Relaxed crystal structures

PbY4Ge3O14 (R-3m), relaxed in r2SCAN:
{"group": "R-3m", "cell": {"a": 7.144, "c": 17.527}, "sites": [["Y", "3b", 0, 0, 0.5], ["Y", "9e", 0.5, 0, 0], ["Pb", "3a", 0, 0, 0], ["Ge", "9d", 0.5, 0, 0.5], ["O", "6c", 0, 0, 0.3764], ["O", "18h", 0.134, -0.134, 0.1841], ["O", "18h", -0.1518, 0.1518, 0.0586]]}

Y2ZnGa2O7 (P63mc), relaxed in r2SCAN:
{"group": "P6_3mc", "cell": {"a": 3.48, "c": 28.224}, "sites": [["Y", "2b", "1/3", "2/3", 0.148], ["Y", "2b", "1/3", "2/3", 0.3547], ["Ga", "2a", 0, 0, 0.2507], ["Ga", "2b", "1/3", "2/3", 0.5438], ["Zn", "2b", "1/3", "2/3", 0.9609], ["O", "2a", 0, 0, 0.1835], ["O", "2a", 0, 0, 0.3174], ["O", "2b", "1/3", "2/3", 0.2494], ["O", "2b", "1/3", "2/3", 0.6105], ["O", "2b", "1/3", "2/3", 0.8917], ["O", "2b", "1/3", "2/3", 0.0435], ["O", "2b", "1/3", "2/3", 0.4763]]}

Y4SnGe3O14 (R-3m), relaxed in r2SCAN:
{"group": "R-3m", "cell": {"a": 7.099, "c": 17.374}, "sites": [["Y", "3b", 0, 0, 0.5], ["Y", "9e", 0.5, 0, 0], ["Sn", "3a", 0, 0, 0], ["Ge", "9d", 0.5, 0, 0.5], ["O", "6c", 0, 0, 0.3755], ["O", "18h", 0.1342, -0.1342, 0.1878], ["O", "18h", -0.1443, 0.1443, 0.0586]]}
